Relaxed surfaces of SnCaTe2 (P4/mmm)

Miller indices refer to the conventional cell with roughly a = 4.5 Å, c = 6.3 Å. A slab's termination, or an adsorbate's site, needn't be the most stable one. Unless it was free, the lattice is the bulk crystal's, which may come from another functional.

A (001) slab (2 Ca, 2 Sn and 4 Te atoms), relaxed in r2SCAN+rVV10 with the first 4 atoms held:
8
Lattice="4.4884 0 0 0 4.4884 0 0 0 24.5618" pbc="T T F"
Te 0 0 10.691
Ca 2.244 2.244 10.691
Sn 0 0 13.871
Te 2.244 2.244 13.871
Te 2.244 2.244 7.581
Sn 0 0 7.692
Ca 2.244 2.244 16.927
Te 0 0 17.098

A (110) slab (5 Ca, 5 Sn and 10 Te atoms), relaxed in r2SCAN+rVV10:
20
Lattice="6.3612 0 0 0 6.3476 0 0 0 27.7152" pbc="T T F"
Te 3.181 0 7.481
Te 0 3.174 7.535
Ca 3.181 3.174 7.636
Sn 0 0 7.706
Ca 3.181 0 10.642
Sn 0 3.174 10.597
Te 0 0 10.673
Te 3.181 3.174 10.714
Sn 0 0 13.858
Te 3.181 0 13.858
Te 0 3.174 13.858
Ca 3.181 3.174 13.858
Te 0 0 17.042
Te 3.181 3.174 17.001
Ca 3.181 0 17.073
Sn 0 3.174 17.118
Sn 0 0 20.009
Ca 3.181 3.174 20.079
Te 3.181 0 20.234
Te 0 3.174 20.18

A (001) slab (4 Ca, 4 Sn and 8 Te atoms), relaxed in r2SCAN+rVV10:
16
Lattice="4.4884 0 0 0 8.9769 0 0 0 27.7424" pbc="T T F"
Te 2.244 6.718 7.501
Sn 0 8.613 7.488
Te 0 0.115 10.482
Ca 2.244 6.806 10.58
Te 0 4.524 10.75
Ca 2.244 2.335 10.838
Sn 0 4.446 13.744
Te 2.244 6.838 13.813
Te 2.244 2.35 13.929
Sn 0 8.934 13.999
Ca 2.244 6.824 16.905
Te 0 0.035 16.992
Ca 2.244 2.318 17.162
Te 0 4.604 17.261
Te 2.244 2.229 20.241
Sn 0 4.124 20.254

A (114) slab (8 Ca, 8 Sn and 16 Te atoms), relaxed in r2SCAN+rVV10:
32
Lattice="6.3476 0 0 0 14.1998 0 0 0 24.9726" pbc="T T F"
Te 3.174 0.02 7.471
Te 0 7.074 7.51
Sn 0 14.09 7.688
Ca 3.174 7.061 7.794
Te 0 11.446 8.826
Te 3.174 4.26 8.95
Sn 3.174 11.707 8.865
Ca 0 4.362 9.089
Sn 0 8.388 10.215
Te 0 1.42 10.251
Ca 3.174 1.353 10.261
Te 3.174 8.497 10.435
Sn 3.174 5.739 11.631
Te 3.174 12.729 11.665
Ca 0 12.755 11.671
Te 0 5.785 11.8
Te 3.174 2.752 13.172
Sn 0 2.798 13.341
Te 0 10.007 13.308
Ca 3.174 9.982 13.302
Te 0 0.04 14.537
Te 3.174 7.117 14.722
Ca 0 7.184 14.711
Sn 3.174 0.149 14.757
Ca 3.174 4.175 15.884
Te 0 4.277 16.023
Sn 0 11.03 16.108
Te 3.174 11.29 16.147
Ca 0 1.476 17.179
Sn 3.174 8.647 17.285
Te 3.174 1.463 17.463
Te 0 8.516 17.501

A (210) slab (14 Ca, 14 Sn and 28 Te atoms), relaxed in r2SCAN+rVV10:
56
Lattice="10.0364 0 0 0 12.7224 0 0 0 29.071" pbc="T T F"
Te 0.062 9.599 7.493
Sn 0.022 12.389 7.666
Te 2.864 0.092 8.382
Te 2.968 6.298 8.534
Ca 2.912 9.584 8.594
Ca 3.223 3.205 8.742
Te 5.949 9.618 9.44
Te 6.1 3.298 9.513
Sn 5.759 6.259 9.597
Sn 5.934 12.543 9.62
Ca 8.979 9.548 10.382
Te 8.958 0.046 10.49
Te 9.064 6.344 10.531
Ca 8.935 3.232 10.719
Sn 1.925 6.315 11.386
Te 1.953 3.242 11.509
Te 1.968 9.608 11.54
Sn 2.035 12.639 11.498
Te 4.998 0.047 12.398
Ca 5.029 9.606 12.426
Ca 5.029 3.229 12.522
Te 5.066 6.402 12.512
Sn 8.079 6.28 13.336
Te 8.033 9.603 13.518
Te 8.004 3.263 13.619
Sn 8.141 12.584 13.56
Te 0.969 0.032 14.468
Ca 0.997 9.583 14.511
Ca 1.01 3.222 14.56
Te 1.038 6.393 14.603
Sn 3.902 6.223 15.511
Te 4.04 9.624 15.452
Te 4.01 3.242 15.553
Sn 3.965 12.641 15.735
Ca 7.015 9.59 16.549
Te 6.978 0.041 16.559
Ca 7.015 3.245 16.645
Te 7.046 6.408 16.673
Te 0.04 3.246 17.532
Sn 10.009 6.277 17.573
Te 0.054 9.603 17.562
Sn 0.082 12.676 17.685
Ca 3.109 9.593 18.352
Te 2.979 12.705 18.54
Te 3.086 6.407 18.581
Ca 3.064 3.187 18.689
Sn 6.109 6.181 19.451
Sn 6.284 12.62 19.474
Te 6.094 3.257 19.631
Te 5.944 9.659 19.558
Ca 8.821 9.566 20.329
Ca 9.132 3.223 20.477
Te 9.075 12.66 20.537
Te 9.18 6.453 20.689
Sn 1.986 6.028 21.405
Te 1.946 3.238 21.578
